Relaxed structures: Fm-3m CaF2(110) on C2/m SrBi2O4(100)

4 cells of CaF2(110) on 3 of SrBi2O4(100), with [1-10] along [011]; the film is strained by −2.1% and −3.7% in the plane and +2.7% along its normal. The learned potential PET-MAD placed the film on the substrate, for up to three pairs of terminations. DFT then relaxed up to 6 Å on each side of the interface, with the rest of the substrate held and the rest of the film rigid, and the same atoms of each slab alone.

The strained slab of Fm-3m CaF2(110) alone (40 Ca and 80 F atoms), relaxed in r2SCAN+rVV10:
120
Lattice="4.3374 6.0357 0 -8.6748 6.0357 0 0 0 32" pbc="T T F"
F 0.086 0.766 7.128
F -2.022 2.266 7.129
F -4.251 3.783 7.129
F 2.256 3.783 7.128
F -6.36 5.284 7.129
F 0.146 5.285 7.128
F -2.082 6.801 7.128
F -4.192 8.302 7.129
Ca 0.116 3.025 7.295
Ca -4.222 6.043 7.295
Ca 2.284 6.043 7.295
Ca -2.053 9.06 7.295
Ca -3.138 3.025 9.043
Ca -7.476 6.043 9.043
Ca -0.97 6.043 9.043
Ca -5.307 9.061 9.043
F 1.188 2.289 9.135
F -0.958 3.762 9.134
F -3.149 5.307 9.135
F 3.357 5.307 9.135
F -5.296 6.78 9.134
F 1.21 6.78 9.134
F -0.981 8.324 9.135
F -3.127 9.798 9.134
F 0.129 0.741 11.071
F -2.072 2.294 11.071
Ca 0.113 3.026 11.101
F -4.208 3.759 11.071
F 2.298 3.759 11.071
F -6.41 5.312 11.071
F 0.097 5.312 11.072
Ca -4.225 6.044 11.101
Ca 2.281 6.044 11.101
F -2.04 6.777 11.072
F -4.241 8.33 11.072
Ca -2.056 9.062 11.101
F 1.182 2.295 13.044
Ca -3.142 3.026 13.045
F -0.959 3.758 13.044
F -3.156 5.313 13.044
F 3.35 5.313 13.044
Ca -7.48 6.044 13.045
Ca -0.974 6.044 13.045
F -5.296 6.776 13.044
F 1.21 6.776 13.044
F -0.987 8.331 13.044
Ca -5.311 9.062 13.045
F -3.128 9.794 13.044
F 0.125 0.741 15.015
F -2.071 2.295 15.015
Ca 0.111 3.026 15.016
F -4.212 3.758 15.015
F 2.294 3.758 15.015
F -6.409 5.313 15.015
F 0.097 5.313 15.015
Ca -4.227 6.044 15.016
Ca 2.28 6.044 15.016
F -2.043 6.776 15.015
F -4.24 8.331 15.015
Ca -2.058 9.062 15.016
F 1.182 2.295 16.986
Ca -3.142 3.026 16.987
F -0.959 3.758 16.986
F -3.156 5.313 16.986
F 3.35 5.313 16.986
Ca -7.48 6.044 16.987
Ca -0.974 6.044 16.987
F -5.296 6.776 16.986
F 1.21 6.776 16.986
F -0.987 8.331 16.986
Ca -5.311 9.062 16.987
F -3.128 9.794 16.986
F 0.125 0.741 18.957
F -2.071 2.295 18.957
Ca 0.111 3.026 18.958
F -4.212 3.758 18.957
F 2.294 3.758 18.957
F -6.409 5.313 18.957
F 0.097 5.313 18.957
Ca -4.227 6.044 18.958
Ca 2.28 6.044 18.958
F -2.043 6.776 18.957
F -4.24 8.331 18.957
Ca -2.058 9.062 18.958
F 1.181 2.296 20.936
Ca -3.14 3.025 20.908
F -0.953 3.756 20.936
F -3.156 5.314 20.936
F 3.35 5.314 20.936
Ca -7.478 6.043 20.908
Ca -0.972 6.043 20.908
F -5.29 6.774 20.936
F 1.216 6.774 20.936
F -0.987 8.331 20.936
Ca -5.309 9.061 20.908
F -3.122 9.791 20.936
F 0.126 0.744 22.878
F -2.066 2.291 22.875
F -4.211 3.762 22.878
F 2.295 3.762 22.878
F -6.403 5.309 22.875
F 0.103 5.309 22.875
F -2.043 6.78 22.878
F -4.235 8.326 22.875
Ca 0.114 3.026 22.973
Ca -4.224 6.043 22.973
Ca 2.283 6.043 22.973
Ca -2.055 9.061 22.973
Ca -3.136 3.025 24.712
Ca -7.473 6.043 24.712
Ca -0.967 6.043 24.712
Ca -5.304 9.061 24.712
F 1.236 2.266 24.896
F -0.997 3.784 24.895
F -3.101 5.284 24.896
F 3.405 5.284 24.896
F -5.334 6.801 24.895
F 1.172 6.801 24.895
F -0.933 8.302 24.896
F -3.166 9.819 24.895
